Relaxed surfaces of Y2OBi (P4/nmm)

Miller indices refer to the conventional cell with roughly a = 4.5 Å, c = 8.9 Å. A slab's termination, or an adsorbate's site, needn't be the most stable one. Unless it was free, the lattice is the bulk crystal's, which may come from another functional.

A (001) slab (4 Bi, 4 O and 8 Y atoms), relaxed in r2SCAN:
16
Lattice="4.4944 0 0 0 4.4944 0 0 0 30.1406" pbc="T T F"
Y 1.124 1.124 7.806
Bi 3.371 3.371 7.801
O 1.124 1.124 9.973
Y 3.371 1.124 10.69
Y 1.124 3.371 10.69
O 3.371 3.371 11.286
Bi 1.124 1.124 13.302
Y 3.371 3.371 13.671
Y 1.124 1.124 16.47
Bi 3.371 3.371 16.838
O 1.124 1.124 18.854
Y 3.371 1.124 19.451
Y 1.124 3.371 19.451
O 3.371 3.371 20.168
Bi 1.124 1.124 22.339
Y 3.371 3.371 22.334

A (110) slab (8 Bi, 8 O and 16 Y atoms), relaxed in r2SCAN:
32
Lattice="6.356 0 0 0 8.8513 0 0 0 28.012" pbc="T T F"
Y 1.589 0 7.968
Bi 6.312 2.648 8.95
Bi 3.221 6.204 8.95
O 2.988 0.83 9.348
O 0.19 8.021 9.348
Y 3.143 3.084 9.572
Y 0.035 5.767 9.572
Y 4.767 0 10.463
Y 1.589 0 11.016
O 6.27 0.647 12.307
Y 6.279 2.986 12.278
Y 3.255 5.866 12.278
O 3.264 8.205 12.307
Bi 3.097 2.659 12.577
Bi 0.081 6.192 12.577
Y 4.767 0 13.871
Y 1.589 0 14.141
Bi 6.275 2.659 15.435
Bi 3.259 6.192 15.435
O 3.092 0.647 15.705
Y 3.101 2.986 15.734
Y 0.077 5.866 15.734
O 0.086 8.205 15.705
Y 4.767 0 16.996
Y 1.589 0 17.549
Y 6.321 3.084 18.44
Y 3.213 5.767 18.44
O 6.166 0.83 18.664
O 3.368 8.021 18.664
Bi 3.134 2.648 19.062
Bi 0.043 6.204 19.062
Y 4.767 0 20.044

A (111) slab (8 Bi, 8 O and 16 Y atoms), relaxed in r2SCAN:
32
Lattice="6.356 0 0 3.178 9.4046 0 0 0 26.8215" pbc="T T F"
O 6.356 0.091 8
Bi 3.178 1.884 8.258
Y 6.356 2.158 8.649
Y 4.759 8.426 8.929
Y 7.953 8.426 8.929
Bi 6.356 5.42 9.117
Y 3.178 4.91 9.562
O 3.178 7.181 10.164
O 6.356 8.422 10.662
Y 3.178 1.212 11.423
Bi 6.356 0.89 11.465
Y 4.766 7.271 11.918
Y 7.946 7.271 11.918
Y 6.356 3.977 12.288
Bi 3.178 4.211 12.533
O 6.356 6.128 13.164
O 3.178 7.312 13.658
Bi 6.356 9.229 14.288
Y 6.356 0.058 14.533
Y 4.768 6.168 14.903
Y 7.944 6.168 14.903
Y 3.178 2.823 15.398
Bi 6.356 3.145 15.356
O 3.178 5.018 16.16
O 6.356 6.259 16.658
Y 6.356 8.53 17.26
Bi 3.178 8.019 17.704
Y 4.775 5.014 17.892
Y 7.937 5.014 17.892
Y 6.356 1.877 18.173
Bi 3.178 2.151 18.563
O 6.356 3.944 18.822

A (211) slab (12 Bi, 12 O and 24 Y atoms), relaxed in r2SCAN:
48
Lattice="9.927 0 0 4.0696 9.1889 0 0 0 27.7501" pbc="T T F"
O 4.009 8.268 7.99
Y 12.388 6.859 8.484
Y 6.034 7.649 8.48
Bi 9.085 6.448 8.692
Bi 2.73 1.513 8.945
Y 9.462 0.654 9.437
O 12.127 5.152 9.837
Y 5.627 0.123 9.965
Y 10.45 3.749 10.242
Y 4.136 4.145 10.212
O 11.876 8.4 10.207
Bi 7.138 2.901 10.449
Bi 4.917 7.12 11.266
O 10.008 1.636 11.493
Y 11.432 6.477 11.522
Y 7.796 5.844 11.694
Y 2.146 0.741 12.033
O 9.852 4.961 12.25
Y 8.418 0.119 12.402
Bi 9.038 8.587 12.84
Bi 2.893 3.671 13.06
Y 9.472 2.97 13.294
Y 5.808 2.426 13.56
O 11.999 7.307 13.609
O 7.855 1.486 14.142
Y 4.119 6.367 14.19
Y 10.382 5.823 14.456
Bi 7.034 5.122 14.69
Bi 0.889 0.206 14.91
Y 11.436 8.674 15.348
O 10.002 3.832 15.5
Y 7.781 8.052 15.717
Y 2.131 2.949 16.056
Y 8.422 2.316 16.228
O 9.846 7.157 16.257
Bi 5.01 1.673 16.484
Bi 2.789 5.892 17.301
O 7.978 0.393 17.543
Y 5.791 4.648 17.538
Y 9.404 5.044 17.508
Y 4.3 8.669 17.785
O 7.727 3.641 17.913
Y 10.392 8.139 18.313
Bi 7.197 7.28 18.805
Bi 10.769 2.345 19.058
Y 3.893 1.144 19.27
Y 7.466 1.934 19.267
O 5.918 0.524 19.76
